Relaxed structures from a DFT study of S on N's site next to a vacancy of N in AlN (P63mc)

They can include metastable forms, forms that only their symmetry keeps from distorting, and reference structures, such as a clean host or a free molecule. Many lattices were held, and may come from another functional. Learned potentials proposed many of the starting structures, and made any amorphous part.

A supercell with the defect (80 Al, 78 N and 1 S atoms), relaxed in r2SCAN:
159
Lattice="-12.4285 0 0 6.2142 -5.3817 9.9579 -1.5536 13.4542 0" pbc="T T T"
Al -12.442 1.788 0.001
Al -9.334 1.79 0.014
Al -3.115 1.795 0.011
Al -7.772 4.491 0.01
Al -4.652 4.487 0.005
Al -6.204 7.172 0.004
Al -3.105 7.174 0.006
Al -7.761 9.867 0.009
Al -4.649 9.866 0.006
Al -1.528 9.859 0.032
Al -12.428 12.555 0.012
Al -9.329 12.557 0.018
Al -3.101 12.551 0.014
N -9.286 7.198 1.834
N -0.025 7.224 1.838
N -10.783 9.912 1.792
N -10.872 -0.906 1.909
N -7.755 -0.884 1.909
N -4.646 -0.89 1.895
N -1.531 -0.915 1.917
N -9.329 1.793 1.912
N -6.212 1.803 1.903
N -3.097 1.794 1.909
N -0.002 1.786 1.9
N -10.878 4.464 1.851
N -7.776 4.491 1.912
N -4.649 4.486 1.906
N -1.546 4.49 1.89
N -6.205 7.175 1.901
N -3.106 7.178 1.895
N -1.505 9.837 1.935
N -7.737 9.872 1.897
N -4.647 9.87 1.894
Al -10.88 6.301 2.145
Al -10.879 0.883 2.495
Al -7.762 0.903 2.488
Al -4.658 0.901 2.485
Al -1.55 0.88 2.494
Al -9.328 3.586 2.484
Al -6.21 3.593 2.487
Al -3.097 3.589 2.496
Al -0.004 3.58 2.478
Al -7.761 6.288 2.48
Al -4.65 6.281 2.493
Al -1.549 6.294 2.483
Al -9.295 8.986 2.465
Al -6.196 8.973 2.49
Al -3.096 8.972 2.496
Al 0.143 9.024 2.535
Al -1.533 11.621 2.527
Al -10.857 11.664 2.478
Al -7.753 11.669 2.481
Al -4.654 11.658 2.492
N 0.013 -1.888 4.431
N -9.304 -1.777 4.376
N -6.195 -1.767 4.384
N -3.117 -1.788 4.396
N -7.756 0.896 4.389
N -4.66 0.905 4.387
N -1.556 0.857 4.393
N 1.547 0.869 4.397
N -0.019 3.534 4.386
N -9.319 3.558 4.389
N -6.217 3.591 4.39
N -3.104 3.571 4.395
N -1.625 6.245 4.368
N -7.736 6.28 4.384
N -4.666 6.273 4.39
S 1.434 6.387 4.392
N -9.242 9.011 4.369
N -6.227 8.972 4.392
N -3.213 8.983 4.37
Al 1.522 9.825 4.82
Al -7.76 -0.899 4.97
Al -4.654 -0.878 4.982
Al -1.542 -0.942 4.987
Al 1.552 -0.94 4.985
Al -0.017 1.743 4.981
Al -9.313 1.753 4.975
Al -6.21 1.797 4.975
Al -3.103 1.778 4.975
Al -7.769 4.484 4.978
Al -4.656 4.484 4.969
Al -1.556 4.481 4.978
Al -6.185 7.181 4.977
Al -3.132 7.203 4.981
Al -7.739 9.915 4.98
Al -4.699 9.881 4.987
Al 1.538 4.26 5.074
Al -9.104 7.314 5.07
Al -1.623 9.728 5.101
Al -0.439 7.484 5.17
N 3.058 -3.618 6.796
N -6.232 -3.585 6.88
N -3.137 -3.588 6.89
N -7.777 -0.908 6.869
N -4.667 -0.893 6.89
N -1.566 -0.89 6.882
N 1.544 -0.899 6.885
N -6.216 1.791 6.879
N -3.111 1.788 6.878
N 0 1.789 6.879
N 3.107 1.79 6.873
N 1.56 4.449 6.923
N -7.774 4.487 6.873
N -4.66 4.49 6.867
N -1.546 4.483 6.876
N -9.299 7.183 6.918
N -6.226 7.178 6.876
N -3.116 7.182 6.892
N -0.074 -3.535 7.006
N -0.025 7.15 6.996
Al 3.09 -1.819 7.435
Al -6.214 3.594 7.445
Al -3.103 3.59 7.437
Al -6.226 -1.795 7.461
Al -3.108 -1.797 7.468
Al -0.019 -1.762 7.507
Al -7.774 0.884 7.456
Al -4.664 0.899 7.471
Al -1.554 0.893 7.46
Al 1.556 0.891 7.47
Al -0.014 3.574 7.495
Al 3.129 3.572 7.498
Al -7.755 6.268 7.502
Al -4.668 6.288 7.46
Al -1.581 6.261 7.519
Al 1.552 6.272 7.48
Al -6.236 8.969 7.478
Al -3.145 8.973 7.516
Al -0.052 8.982 7.473
Al 3.072 8.989 7.469
N 3.106 -1.804 9.35
N 4.653 0.892 9.348
N -6.204 3.608 9.331
N -3.085 3.596 9.321
N -4.664 6.3 9.347
N -4.674 -4.486 9.377
N -1.572 -4.487 9.405
N 1.55 -4.472 9.383
N 4.646 -4.485 9.369
N -6.226 -1.803 9.355
N -3.101 -1.799 9.366
N -0.002 -1.769 9.404
N -4.661 0.902 9.394
N -1.539 0.895 9.355
N 1.561 0.898 9.368
N 0.006 3.584 9.38
N 3.128 3.587 9.386
N -7.761 6.269 9.39
N -1.565 6.275 9.401
N 1.567 6.274 9.378
Al -4.666 -0.927 9.912
Al 4.655 -0.9 9.946
Al -6.246 1.829 9.908
Al -3.073 1.818 9.899
Al -4.636 4.501 9.894
Al 0.005 7.18 9.948
Al -0.007 -3.578 9.956
